Relaxed structures from a DFT study of an adlayer of atomic H on Hf/N-terminated HfN(100)

They can include metastable forms and reference structures, such as a clean host or a free molecule. Learned potentials proposed many of the starting structures, and made any amorphous part.

A slab (H10Hf40N40), relaxed in rev-vdW-DF2 with the first 40 atoms held:
90
Lattice="10.1277 0 0 0 10.1277 0 0 0 22.5" pbc="T T F"
N 0.01 0 6
Hf 5.074 0 6
N 3.048 1.013 6
Hf 8.112 1.013 6
Hf 1.023 2.026 6
N 6.087 2.026 6
Hf 4.061 3.038 6
N 9.125 3.038 6
N 2.035 4.051 6
Hf 7.099 4.051 6
Hf 0.01 5.064 6
N 5.074 5.064 6
Hf 3.048 6.077 6
N 8.112 6.077 6
N 1.023 7.089 6
Hf 6.087 7.089 6
N 4.061 8.102 6
Hf 9.125 8.102 6
Hf 2.035 9.115 6
N 7.099 9.115 6
Hf 0.01 0 8.265
N 5.074 0 8.265
Hf 3.048 1.013 8.265
N 8.112 1.013 8.265
N 1.023 2.026 8.265
Hf 6.087 2.026 8.265
N 4.061 3.038 8.265
Hf 9.125 3.038 8.265
Hf 2.035 4.051 8.265
N 7.099 4.051 8.265
N 0.01 5.064 8.265
Hf 5.074 5.064 8.265
N 3.048 6.077 8.265
Hf 8.112 6.077 8.265
Hf 1.023 7.089 8.265
N 6.087 7.089 8.265
Hf 4.061 8.102 8.265
N 9.125 8.102 8.265
N 2.035 9.115 8.265
Hf 7.099 9.115 8.265
Hf 8.152 1.001 10.54
Hf 0.979 2.021 10.526
Hf 4.052 3.032 10.519
Hf 7.129 4.04 10.511
Hf 10.094 5.066 10.536
Hf 3.046 6.089 10.509
Hf 6.102 7.095 10.514
Hf 9.115 8.113 10.507
Hf 2.029 9.137 10.503
Hf 5.099 10.112 10.524
N 9.124 3.044 10.591
N 8.099 6.074 10.624
N 1.03 7.102 10.632
N 4.065 8.102 10.573
N 7.101 9.109 10.644
N 0.019 10.121 10.587
N 3.059 1.019 10.662
N 6.088 2.017 10.655
N 2.022 4.062 10.666
N 5.062 5.058 10.662
N 8.128 0.982 12.646
N 1.02 2.03 12.631
N 7.094 4.008 12.607
N 6.034 7.128 12.639
N 9.139 8.069 12.615
N 2.107 9.103 12.636
N 0 5.17 12.692
N 5.106 0.009 12.827
N 3.026 6.068 12.819
Hf 0.986 7.182 12.844
Hf 2.986 0.996 12.873
Hf 6.181 2.008 12.866
N 4.045 3.036 12.867
Hf 1.936 4.061 12.873
Hf 5.083 5.066 12.862
Hf 4.101 8.113 12.917
Hf 7.27 9.007 13.062
Hf 7.986 5.985 13.159
Hf 0.042 0.014 13.347
Hf 9.115 3.023 13.358
H 1.728 0.561 14.44
H 0.698 3.62 14.444
H 6.362 5.473 14.362
H 7.601 7.515 14.437
H 0.591 8.453 14.427
H 7.406 2.455 14.45
H 8.56 4.594 14.526
H 8.586 9.573 14.487
H 9.65 1.52 14.581
H 4.171 8.084 14.803

A slab (H10Hf40N40), relaxed in rev-vdW-DF2 with the first 40 atoms held:
90
Lattice="10.1277 0 0 0 10.1277 0 0 0 22.5" pbc="T T F"
N 0.01 0 6
Hf 5.074 0 6
N 3.048 1.013 6
Hf 8.112 1.013 6
Hf 1.023 2.026 6
N 6.087 2.026 6
Hf 4.061 3.038 6
N 9.125 3.038 6
N 2.035 4.051 6
Hf 7.099 4.051 6
Hf 0.01 5.064 6
N 5.074 5.064 6
Hf 3.048 6.077 6
N 8.112 6.077 6
N 1.023 7.089 6
Hf 6.087 7.089 6
N 4.061 8.102 6
Hf 9.125 8.102 6
Hf 2.035 9.115 6
N 7.099 9.115 6
Hf 0.01 0 8.265
N 5.074 0 8.265
Hf 3.048 1.013 8.265
N 8.112 1.013 8.265
N 1.023 2.026 8.265
Hf 6.087 2.026 8.265
N 4.061 3.038 8.265
Hf 9.125 3.038 8.265
Hf 2.035 4.051 8.265
N 7.099 4.051 8.265
N 0.01 5.064 8.265
Hf 5.074 5.064 8.265
N 3.048 6.077 8.265
Hf 8.112 6.077 8.265
Hf 1.023 7.089 8.265
N 6.087 7.089 8.265
Hf 4.061 8.102 8.265
N 9.125 8.102 8.265
N 2.035 9.115 8.265
Hf 7.099 9.115 8.265
Hf 5.052 0.026 10.514
Hf 8.132 1.012 10.517
Hf 1.057 1.99 10.543
Hf 4.015 3.057 10.546
Hf 7.072 4.056 10.504
Hf 0.043 5.052 10.493
Hf 3.029 6.073 10.547
Hf 6.082 7.095 10.507
Hf 9.165 8.103 10.491
Hf 2.02 9.12 10.533
N 3.057 1.012 10.608
N 9.12 3.033 10.632
N 2.027 4.051 10.63
N 5.07 5.083 10.593
N 8.104 6.07 10.635
N 1.026 7.074 10.618
N 7.117 9.119 10.643
N 0.003 10.12 10.621
N 6.077 2.041 10.659
N 4.068 8.114 10.652
N 1.007 1.954 12.646
N 10.117 5.023 12.583
N 9.128 8.069 12.582
N 2.031 9.065 12.644
N 8.088 1.091 12.737
N 4.036 3.121 12.682
N 3.075 6.132 12.748
N 5.159 10.109 12.654
Hf 9.148 3.015 12.831
N 7.097 4.049 12.818
Hf 8.145 6.074 12.838
N 6.108 7.129 12.832
Hf 5.99 2.027 12.871
Hf 5.042 5.112 12.931
Hf 4.031 8.198 12.863
Hf 7.198 9.14 12.85
Hf 1.905 3.979 13.23
Hf 0.91 6.977 13.17
Hf 0.076 9.968 13.19
Hf 3.024 1.012 13.366
H 4.726 1.559 14.438
H 0.246 3.455 14.392
H 9.391 6.468 14.367
H 3.638 9.464 14.446
H 8.509 9.511 14.401
H 1.468 0.441 14.545
H 1.441 5.51 14.493
H 0.511 8.45 14.471
H 2.489 2.563 14.556
H 4.921 5.004 14.813

A slab (H10Hf40N40), relaxed in rev-vdW-DF2 with the first 40 atoms held:
90
Lattice="10.1277 0 0 0 10.1277 0 0 0 22.5" pbc="T T F"
N 0.01 0 6
Hf 5.074 0 6
N 3.048 1.013 6
Hf 8.112 1.013 6
Hf 1.023 2.026 6
N 6.087 2.026 6
Hf 4.061 3.038 6
N 9.125 3.038 6
N 2.035 4.051 6
Hf 7.099 4.051 6
Hf 0.01 5.064 6
N 5.074 5.064 6
Hf 3.048 6.077 6
N 8.112 6.077 6
N 1.023 7.089 6
Hf 6.087 7.089 6
N 4.061 8.102 6
Hf 9.125 8.102 6
Hf 2.035 9.115 6
N 7.099 9.115 6
Hf 0.01 0 8.265
N 5.074 0 8.265
Hf 3.048 1.013 8.265
N 8.112 1.013 8.265
N 1.023 2.026 8.265
Hf 6.087 2.026 8.265
N 4.061 3.038 8.265
Hf 9.125 3.038 8.265
Hf 2.035 4.051 8.265
N 7.099 4.051 8.265
N 0.01 5.064 8.265
Hf 5.074 5.064 8.265
N 3.048 6.077 8.265
Hf 8.112 6.077 8.265
Hf 1.023 7.089 8.265
N 6.087 7.089 8.265
Hf 4.061 8.102 8.265
N 9.125 8.102 8.265
N 2.035 9.115 8.265
Hf 7.099 9.115 8.265
Hf 5.054 0.001 10.536
Hf 8.082 0.976 10.508
Hf 1.054 2.011 10.51
Hf 4.054 2.994 10.52
Hf 7.09 4.061 10.502
Hf 0.022 5.094 10.504
Hf 3.029 6.08 10.51
Hf 6.105 7.155 10.545
Hf 9.15 8.097 10.52
Hf 2.036 9.115 10.527
N 0.007 0.009 10.63
N 3.036 1.009 10.622
N 9.114 3.04 10.593
N 2.035 4.043 10.638
N 5.085 5.077 10.608
N 1.038 7.079 10.63
N 4.053 8.098 10.645
N 6.086 2.03 10.653
N 8.109 6.084 10.672
N 7.111 9.117 10.668
N 9.23 8.103 12.628
N 1.982 9.095 12.64
N 5.064 10.095 12.644
N 8.132 1.092 12.656
N 0.944 2.065 12.664
N 4.088 3.094 12.674
Hf 9.073 3.058 12.681
N 10.108 4.986 12.653
Hf 5.113 5.084 12.7
N 3.126 6.011 12.651
N 7.098 4.066 12.843
N 6.009 7.098 12.761
Hf 5.986 1.854 13.03
Hf 2.053 4.004 12.987
Hf 8.209 6.241 13.038
Hf 3.925 8.176 13.012
Hf 0.046 10.116 12.973
Hf 1.087 6.93 13.177
Hf 7.238 9.157 13.177
Hf 2.996 1.018 13.354
H 1.601 5.357 14.421
H 2.565 7.531 14.438
H 7.66 7.623 14.443
H 8.799 9.679 14.405
H 1.374 0.465 14.478
H 6.629 0.49 14.454
H 4.596 1.549 14.486
H 2.477 2.661 14.482
H 9.662 6.531 14.457
H 3.568 9.56 14.472

A slab (H12Hf40N40), relaxed in rev-vdW-DF2 with the first 40 atoms held:
92
Lattice="10.1277 0 0 0 10.1277 0 0 0 22.5" pbc="T T F"
N 0.01 0 6
Hf 5.074 0 6
N 3.048 1.013 6
Hf 8.112 1.013 6
Hf 1.023 2.026 6
N 6.087 2.026 6
Hf 4.061 3.038 6
N 9.125 3.038 6
N 2.035 4.051 6
Hf 7.099 4.051 6
Hf 0.01 5.064 6
N 5.074 5.064 6
Hf 3.048 6.077 6
N 8.112 6.077 6
N 1.023 7.089 6
Hf 6.087 7.089 6
N 4.061 8.102 6
Hf 9.125 8.102 6
Hf 2.035 9.115 6
N 7.099 9.115 6
Hf 0.01 0 8.265
N 5.074 0 8.265
Hf 3.048 1.013 8.265
N 8.112 1.013 8.265
N 1.023 2.026 8.265
Hf 6.087 2.026 8.265
N 4.061 3.038 8.265
Hf 9.125 3.038 8.265
Hf 2.035 4.051 8.265
N 7.099 4.051 8.265
N 0.01 5.064 8.265
Hf 5.074 5.064 8.265
N 3.048 6.077 8.265
Hf 8.112 6.077 8.265
Hf 1.023 7.089 8.265
N 6.087 7.089 8.265
Hf 4.061 8.102 8.265
N 9.125 8.102 8.265
N 2.035 9.115 8.265
Hf 7.099 9.115 8.265
Hf 8.069 0.972 10.524
Hf 1.05 1.999 10.522
Hf 4.06 3.018 10.547
Hf 7.07 4.074 10.512
Hf 0.026 5.095 10.509
Hf 3.052 6.089 10.526
Hf 6.109 7.142 10.542
Hf 9.143 8.107 10.531
N 0.007 0.004 10.642
N 3.033 1.008 10.633
N 9.106 3.041 10.596
N 2.036 4.037 10.64
N 5.083 5.085 10.636
N 8.123 6.079 10.645
N 1.035 7.077 10.62
N 4.062 8.094 10.592
Hf 2.049 9.093 10.591
N 7.106 9.123 10.606
Hf 5.045 10.111 10.564
N 6.075 2.03 10.667
N 10.113 4.978 12.648
N 3.066 6.022 12.619
N 6.145 7.097 12.638
N 9.204 8.116 12.638
N 8.126 1.086 12.668
N 0.918 2.06 12.669
N 4.093 3.136 12.696
Hf 9.063 3.058 12.679
N 1.984 9.053 12.689
N 5.043 10.1 12.656
Hf 5.103 5.156 12.846
N 7.095 4.085 12.862
Hf 5.966 1.871 13.038
Hf 2.049 3.983 12.999
Hf 8.227 6.254 13.033
Hf 0.005 10.107 13.001
Hf 1.137 6.938 13.194
Hf 7.115 9.122 13.346
Hf 2.983 0.967 13.364
Hf 4.078 8.088 13.352
H 1.604 5.334 14.42
H 4.66 6.373 14.428
H 9.692 6.529 14.444
H 1.339 0.469 14.481
H 6.586 0.594 14.481
H 4.569 1.549 14.473
H 2.466 2.615 14.469
H 2.528 7.487 14.536
H 7.669 7.542 14.479
H 8.769 9.676 14.466
H 5.611 8.591 14.564
H 3.528 9.606 14.577

A slab (H12Hf40N40), relaxed in rev-vdW-DF2 with the first 40 atoms held:
92
Lattice="10.1277 0 0 0 10.1277 0 0 0 22.5" pbc="T T F"
N 0.01 0 6
Hf 5.074 0 6
N 3.048 1.013 6
Hf 8.112 1.013 6
Hf 1.023 2.026 6
N 6.087 2.026 6
Hf 4.061 3.038 6
N 9.125 3.038 6
N 2.035 4.051 6
Hf 7.099 4.051 6
Hf 0.01 5.064 6
N 5.074 5.064 6
Hf 3.048 6.077 6
N 8.112 6.077 6
N 1.023 7.089 6
Hf 6.087 7.089 6
N 4.061 8.102 6
Hf 9.125 8.102 6
Hf 2.035 9.115 6
N 7.099 9.115 6
Hf 0.01 0 8.265
N 5.074 0 8.265
Hf 3.048 1.013 8.265
N 8.112 1.013 8.265
N 1.023 2.026 8.265
Hf 6.087 2.026 8.265
N 4.061 3.038 8.265
Hf 9.125 3.038 8.265
Hf 2.035 4.051 8.265
N 7.099 4.051 8.265
N 0.01 5.064 8.265
Hf 5.074 5.064 8.265
N 3.048 6.077 8.265
Hf 8.112 6.077 8.265
Hf 1.023 7.089 8.265
N 6.087 7.089 8.265
Hf 4.061 8.102 8.265
N 9.125 8.102 8.265
N 2.035 9.115 8.265
Hf 7.099 9.115 8.265
Hf 8.153 0.978 10.538
Hf 4.005 3.046 10.498
Hf 7.144 4.067 10.511
Hf 3.026 6.114 10.536
Hf 6.079 7.099 10.54
Hf 5.074 10.086 10.518
N 3.048 1.022 10.633
Hf 1.002 2.035 10.564
N 6.095 2.025 10.588
N 9.123 3.038 10.648
N 2.043 4.06 10.609
Hf 0.048 5.06 10.576
N 5.065 5.056 10.619
N 1.027 7.103 10.618
N 4.057 8.12 10.634
Hf 9.132 8.081 10.562
Hf 2.015 9.133 10.553
N 0.001 10.121 10.636
N 8.116 6.059 10.667
N 7.101 9.095 10.65
N 4.124 2.996 12.639
N 3.089 6.142 12.637
N 2.007 9.198 12.645
N 5.131 0.071 12.663
N 8.049 1.03 12.692
N 1.03 1.996 12.669
Hf 6.125 2.007 12.668
N 7.026 4.026 12.729
N 0.052 5.112 12.673
N 6.017 6.998 12.689
N 9.147 8.027 12.655
Hf 4.987 5.067 12.817
Hf 3.014 1.078 12.998
Hf 8.147 6.003 13.022
Hf 9.281 3.056 13.217
Hf 1.162 7.152 13.196
Hf 4.037 8.283 13.191
Hf 7.114 8.931 13.188
Hf 9.996 10.068 13.206
Hf 2.08 4.094 13.367
H 3.782 4.625 14.432
H 7.652 7.357 14.435
H 3.509 9.855 14.423
H 9.614 1.503 14.517
H 2.63 2.45 14.478
H 0.565 3.559 14.538
H 8.614 4.595 14.457
H 1.578 5.667 14.541
H 2.646 7.699 14.481
H 0.516 8.623 14.497
H 5.584 8.621 14.502
H 8.501 9.538 14.485

A slab (H12Hf40N40), relaxed in rev-vdW-DF2 with the first 40 atoms held:
92
Lattice="10.1277 0 0 0 10.1277 0 0 0 22.5" pbc="T T F"
N 0.01 0 6
Hf 5.074 0 6
N 3.048 1.013 6
Hf 8.112 1.013 6
Hf 1.023 2.026 6
N 6.087 2.026 6
Hf 4.061 3.038 6
N 9.125 3.038 6
N 2.035 4.051 6
Hf 7.099 4.051 6
Hf 0.01 5.064 6
N 5.074 5.064 6
Hf 3.048 6.077 6
N 8.112 6.077 6
N 1.023 7.089 6
Hf 6.087 7.089 6
N 4.061 8.102 6
Hf 9.125 8.102 6
Hf 2.035 9.115 6
N 7.099 9.115 6
Hf 0.01 0 8.265
N 5.074 0 8.265
Hf 3.048 1.013 8.265
N 8.112 1.013 8.265
N 1.023 2.026 8.265
Hf 6.087 2.026 8.265
N 4.061 3.038 8.265
Hf 9.125 3.038 8.265
Hf 2.035 4.051 8.265
N 7.099 4.051 8.265
N 0.01 5.064 8.265
Hf 5.074 5.064 8.265
N 3.048 6.077 8.265
Hf 8.112 6.077 8.265
Hf 1.023 7.089 8.265
N 6.087 7.089 8.265
Hf 4.061 8.102 8.265
N 9.125 8.102 8.265
N 2.035 9.115 8.265
Hf 7.099 9.115 8.265
Hf 8.123 0.993 10.525
Hf 1.014 2.011 10.525
Hf 4.071 3.062 10.534
Hf 7.11 4.072 10.545
Hf 0.001 5.088 10.547
Hf 3.064 6.108 10.548
Hf 6.094 7.112 10.543
Hf 9.113 8.089 10.533
Hf 2.016 9.079 10.542
Hf 5.074 10.092 10.525
N 9.131 3.036 10.572
N 8.111 6.072 10.627
N 1.021 7.079 10.597
N 4.056 8.107 10.578
N 7.099 9.126 10.585
N 0.006 10.124 10.644
N 3.045 1.013 10.655
N 6.085 2.026 10.651
N 2.039 4.052 10.677
N 5.087 5.069 10.669
N 5.049 0.027 12.616
N 8.15 1.07 12.649
N 3.081 6.065 12.643
N 6.089 7.151 12.624
N 9.103 8.088 12.62
N 1.999 9.122 12.638
N 7.117 3.98 12.716
N 10.101 5.006 12.673
N 1.041 2.008 12.833
Hf 3.029 0.928 12.865
Hf 6.108 1.97 12.868
N 4.069 3.045 12.884
Hf 9.143 3.035 12.908
Hf 2.052 4.139 12.89
Hf 5.175 5.242 13.046
Hf 10.041 9.957 13.044
Hf 8.116 6.199 13.204
Hf 1.039 7.066 13.34
Hf 4.041 8.137 13.335
Hf 7.051 9.15 13.317
H 6.513 0.712 14.419
H 1.609 5.384 14.441
H 6.598 5.609 14.427
H 3.468 9.841 14.435
H 4.599 6.537 14.467
H 9.603 6.579 14.516
H 7.596 7.63 14.496
H 0.484 8.647 14.466
H 8.638 9.658 14.46
H 2.537 7.599 14.56
H 5.547 8.657 14.55
H 9.047 3.14 14.791

A slab (H12Hf40N40), relaxed in rev-vdW-DF2 with the first 40 atoms held:
92
Lattice="10.1277 0 0 0 10.1277 0 0 0 22.5" pbc="T T F"
N 0.01 0 6
Hf 5.074 0 6
N 3.048 1.013 6
Hf 8.112 1.013 6
Hf 1.023 2.026 6
N 6.087 2.026 6
Hf 4.061 3.038 6
N 9.125 3.038 6
N 2.035 4.051 6
Hf 7.099 4.051 6
Hf 0.01 5.064 6
N 5.074 5.064 6
Hf 3.048 6.077 6
N 8.112 6.077 6
N 1.023 7.089 6
Hf 6.087 7.089 6
N 4.061 8.102 6
Hf 9.125 8.102 6
Hf 2.035 9.115 6
N 7.099 9.115 6
Hf 0.01 0 8.265
N 5.074 0 8.265
Hf 3.048 1.013 8.265
N 8.112 1.013 8.265
N 1.023 2.026 8.265
Hf 6.087 2.026 8.265
N 4.061 3.038 8.265
Hf 9.125 3.038 8.265
Hf 2.035 4.051 8.265
N 7.099 4.051 8.265
N 0.01 5.064 8.265
Hf 5.074 5.064 8.265
N 3.048 6.077 8.265
Hf 8.112 6.077 8.265
Hf 1.023 7.089 8.265
N 6.087 7.089 8.265
Hf 4.061 8.102 8.265
N 9.125 8.102 8.265
N 2.035 9.115 8.265
Hf 7.099 9.115 8.265
Hf 8.086 0.978 10.507
Hf 1.068 2.004 10.515
Hf 7.057 4.079 10.535
Hf 0.014 5.099 10.517
Hf 3.062 6.075 10.538
Hf 9.139 8.088 10.542
N 0.011 0.003 10.632
N 3.044 1.011 10.629
Hf 4.072 3.039 10.571
N 9.113 3.041 10.587
N 2.036 4.041 10.644
N 8.11 6.079 10.638
N 1.03 7.072 10.624
Hf 6.1 7.131 10.551
N 4.053 8.097 10.622
Hf 2.037 9.096 10.557
N 7.109 9.128 10.633
Hf 5.041 10.116 10.569
N 6.079 2.019 10.655
N 5.088 5.088 10.659
N 8.15 1.084 12.639
N 3.065 6.021 12.624
N 6.1 7.193 12.645
N 9.201 8.101 12.64
N 0.947 2.058 12.666
N 4.108 3.141 12.712
Hf 9.079 3.055 12.668
N 7.112 3.982 12.746
N 10.082 4.987 12.664
N 1.974 9.068 12.659
N 5.056 10.076 12.668
Hf 5.984 1.887 13.028
Hf 2.08 3.994 13
Hf 5.181 5.238 13.037
Hf 0.047 10.118 12.987
Hf 8.113 6.228 13.193
Hf 1.052 6.914 13.187
Hf 3.928 8.086 13.175
Hf 7.229 9.179 13.171
Hf 3.009 0.987 13.376
H 6.644 0.543 14.436
H 1.599 5.335 14.422
H 6.62 5.626 14.445
H 4.559 6.585 14.431
H 8.8 9.708 14.409
H 1.374 0.467 14.481
H 4.603 1.55 14.489
H 2.48 2.623 14.485
H 9.644 6.549 14.506
H 2.462 7.501 14.472
H 7.622 7.715 14.476
H 3.535 9.549 14.54

A slab (H14Hf40N40), relaxed in rev-vdW-DF2 with the first 40 atoms held:
94
Lattice="10.1277 0 0 0 10.1277 0 0 0 22.5" pbc="T T F"
N 0.01 0 6
Hf 5.074 0 6
N 3.048 1.013 6
Hf 8.112 1.013 6
Hf 1.023 2.026 6
N 6.087 2.026 6
Hf 4.061 3.038 6
N 9.125 3.038 6
N 2.035 4.051 6
Hf 7.099 4.051 6
Hf 0.01 5.064 6
N 5.074 5.064 6
Hf 3.048 6.077 6
N 8.112 6.077 6
N 1.023 7.089 6
Hf 6.087 7.089 6
N 4.061 8.102 6
Hf 9.125 8.102 6
Hf 2.035 9.115 6
N 7.099 9.115 6
Hf 0.01 0 8.265
N 5.074 0 8.265
Hf 3.048 1.013 8.265
N 8.112 1.013 8.265
N 1.023 2.026 8.265
Hf 6.087 2.026 8.265
N 4.061 3.038 8.265
Hf 9.125 3.038 8.265
Hf 2.035 4.051 8.265
N 7.099 4.051 8.265
N 0.01 5.064 8.265
Hf 5.074 5.064 8.265
N 3.048 6.077 8.265
Hf 8.112 6.077 8.265
Hf 1.023 7.089 8.265
N 6.087 7.089 8.265
Hf 4.061 8.102 8.265
N 9.125 8.102 8.265
N 2.035 9.115 8.265
Hf 7.099 9.115 8.265
Hf 8.082 1.002 10.527
Hf 1.042 2.008 10.545
Hf 7.065 4.085 10.539
Hf 0.002 5.078 10.549
N 0.019 0.001 10.632
N 3.046 1.006 10.629
N 6.082 2.028 10.593
Hf 4.082 3.025 10.61
N 9.103 3.039 10.61
N 5.08 5.078 10.613
Hf 3.067 6.061 10.571
N 8.115 6.096 10.613
N 1.03 7.062 10.629
Hf 6.09 7.121 10.593
N 4.06 8.099 10.631
Hf 9.141 8.096 10.558
Hf 2.049 9.092 10.581
N 7.106 9.127 10.617
Hf 5.063 0.006 10.658
N 2.034 4.033 10.651
N 8.143 1.033 12.611
N 7.123 4.129 12.634
N 9.205 8.119 12.639
N 0.912 2.062 12.688
N 4.072 3.086 12.699
N 10.07 4.975 12.684
N 3.079 5.998 12.65
N 6.102 7.177 12.666
N 1.986 9.04 12.672
N 5.091 10.094 12.728
Hf 9.006 3.045 12.818
Hf 2.06 3.97 13.02
Hf 0.069 10.118 13.005
Hf 5.224 5.132 13.22
Hf 8.108 6.252 13.205
Hf 1.062 6.904 13.208
Hf 3.949 8.052 13.216
Hf 7.224 9.228 13.206
Hf 3.068 0.986 13.403
Hf 6.081 2.058 13.392
H 7.792 2.623 14.425
H 1.585 5.326 14.435
H 8.832 9.721 14.418
H 1.415 0.46 14.475
H 6.69 0.506 14.549
H 2.469 2.616 14.489
H 6.704 5.659 14.497
H 4.581 6.6 14.501
H 9.662 6.576 14.507
H 2.47 7.481 14.491
H 7.642 7.745 14.488
H 4.565 1.536 14.619
H 5.62 3.654 14.553
H 3.536 9.521 14.56

A slab (H14Hf40N40), relaxed in rev-vdW-DF2 with the first 40 atoms held:
94
Lattice="10.1277 0 0 0 10.1277 0 0 0 22.5" pbc="T T F"
N 0.01 0 6
Hf 5.074 0 6
N 3.048 1.013 6
Hf 8.112 1.013 6
Hf 1.023 2.026 6
N 6.087 2.026 6
Hf 4.061 3.038 6
N 9.125 3.038 6
N 2.035 4.051 6
Hf 7.099 4.051 6
Hf 0.01 5.064 6
N 5.074 5.064 6
Hf 3.048 6.077 6
N 8.112 6.077 6
N 1.023 7.089 6
Hf 6.087 7.089 6
N 4.061 8.102 6
Hf 9.125 8.102 6
Hf 2.035 9.115 6
N 7.099 9.115 6
Hf 0.01 0 8.265
N 5.074 0 8.265
Hf 3.048 1.013 8.265
N 8.112 1.013 8.265
N 1.023 2.026 8.265
Hf 6.087 2.026 8.265
N 4.061 3.038 8.265
Hf 9.125 3.038 8.265
Hf 2.035 4.051 8.265
N 7.099 4.051 8.265
N 0.01 5.064 8.265
Hf 5.074 5.064 8.265
N 3.048 6.077 8.265
Hf 8.112 6.077 8.265
Hf 1.023 7.089 8.265
N 6.087 7.089 8.265
Hf 4.061 8.102 8.265
N 9.125 8.102 8.265
N 2.035 9.115 8.265
Hf 7.099 9.115 8.265
Hf 1.019 2.014 10.546
Hf 7.088 4.067 10.546
Hf 10.118 5.076 10.54
N 10.123 0 10.646
Hf 8.073 1.023 10.561
N 6.077 2.03 10.597
Hf 4.086 3.026 10.581
N 9.122 3.039 10.632
N 2.032 4.047 10.636
N 5.082 5.067 10.608
Hf 3.078 6.094 10.567
N 8.113 6.083 10.573
N 1.036 7.08 10.606
Hf 6.099 7.104 10.611
N 4.064 8.101 10.599
Hf 9.118 8.08 10.58
Hf 2.047 9.094 10.595
N 7.107 9.115 10.575
Hf 5.083 10.112 10.586
N 3.046 1.004 10.676
N 8.121 1.046 12.636
N 7.101 4.079 12.618
N 0.021 5.037 12.615
N 3.094 6.035 12.64
N 3.98 3.077 12.707
N 6.123 7.109 12.664
N 9.187 8.091 12.657
N 1.933 9.126 12.722
N 5.089 10.111 12.656
Hf 2.031 4.058 12.848
N 1.001 2.032 12.88
Hf 10.059 10.1 12.874
Hf 8.969 3.127 13.041
Hf 3.2 0.909 13.081
Hf 5.212 5.11 13.198
Hf 1.092 6.953 13.224
Hf 6.09 2.033 13.347
Hf 8.162 6.123 13.341
Hf 4.093 8.053 13.367
Hf 7.116 9.12 13.369
H 1.621 5.282 14.399
H 4.492 1.505 14.494
H 7.672 2.572 14.468
H 5.591 3.604 14.514
H 8.676 4.504 14.462
H 6.645 5.575 14.506
H 4.618 6.501 14.534
H 9.765 6.571 14.536
H 2.506 7.513 14.542
H 3.526 9.654 14.494
H 8.85 9.717 14.453
H 6.612 0.534 14.565
H 7.655 7.621 14.581
H 5.591 8.599 14.574

A slab (H14Hf40N40), relaxed in rev-vdW-DF2 with the first 40 atoms held:
94
Lattice="10.1277 0 0 0 10.1277 0 0 0 22.5" pbc="T T F"
N 0.01 0 6
Hf 5.074 0 6
N 3.048 1.013 6
Hf 8.112 1.013 6
Hf 1.023 2.026 6
N 6.087 2.026 6
Hf 4.061 3.038 6
N 9.125 3.038 6
N 2.035 4.051 6
Hf 7.099 4.051 6
Hf 0.01 5.064 6
N 5.074 5.064 6
Hf 3.048 6.077 6
N 8.112 6.077 6
N 1.023 7.089 6
Hf 6.087 7.089 6
N 4.061 8.102 6
Hf 9.125 8.102 6
Hf 2.035 9.115 6
N 7.099 9.115 6
Hf 0.01 0 8.265
N 5.074 0 8.265
Hf 3.048 1.013 8.265
N 8.112 1.013 8.265
N 1.023 2.026 8.265
Hf 6.087 2.026 8.265
N 4.061 3.038 8.265
Hf 9.125 3.038 8.265
Hf 2.035 4.051 8.265
N 7.099 4.051 8.265
N 0.01 5.064 8.265
Hf 5.074 5.064 8.265
N 3.048 6.077 8.265
Hf 8.112 6.077 8.265
Hf 1.023 7.089 8.265
N 6.087 7.089 8.265
Hf 4.061 8.102 8.265
N 9.125 8.102 8.265
N 2.035 9.115 8.265
Hf 7.099 9.115 8.265
Hf 1.024 2.003 10.548
Hf 7.075 4.083 10.542
Hf 0.017 5.073 10.539
Hf 9.146 8.113 10.541
N 0.016 0.001 10.634
N 3.036 1.003 10.62
Hf 8.069 0.991 10.552
N 6.08 2.036 10.596
Hf 4.066 3.012 10.584
N 9.095 3.036 10.617
N 2.03 4.031 10.64
N 5.078 5.071 10.633
Hf 3.062 6.074 10.559
N 8.129 6.1 10.624
N 1.039 7.068 10.62
Hf 6.096 7.129 10.584
N 4.069 8.1 10.603
Hf 2.059 9.09 10.617
N 7.099 9.121 10.588
Hf 5.063 0.005 10.662
N 8.121 1.027 12.64
N 3.075 5.989 12.644
N 9.217 8.121 12.634
N 5.07 0.015 12.713
N 0.889 2.057 12.688
N 4.045 3.084 12.673
N 7.134 4.197 12.67
N 10.099 4.967 12.668
N 6.14 7.085 12.665
N 1.994 9.041 12.7
Hf 8.989 3.035 12.831
Hf 2.024 3.961 13.02
Hf 5.113 5.083 13.021
Hf 8.228 6.282 13.044
Hf 0.025 10.107 13.022
Hf 1.151 6.927 13.22
Hf 3.04 0.98 13.395
Hf 6.06 2.055 13.394
Hf 4.1 8.086 13.387
Hf 7.11 9.169 13.376
H 7.764 2.644 14.438
H 1.589 5.326 14.44
H 1.369 0.465 14.484
H 2.45 2.618 14.481
H 5.567 3.727 14.49
H 4.651 6.416 14.476
H 9.701 6.547 14.452
H 7.687 7.569 14.486
H 8.802 9.683 14.471
H 6.627 0.561 14.6
H 4.54 1.556 14.603
H 2.536 7.479 14.552
H 5.616 8.595 14.598
H 3.538 9.597 14.603
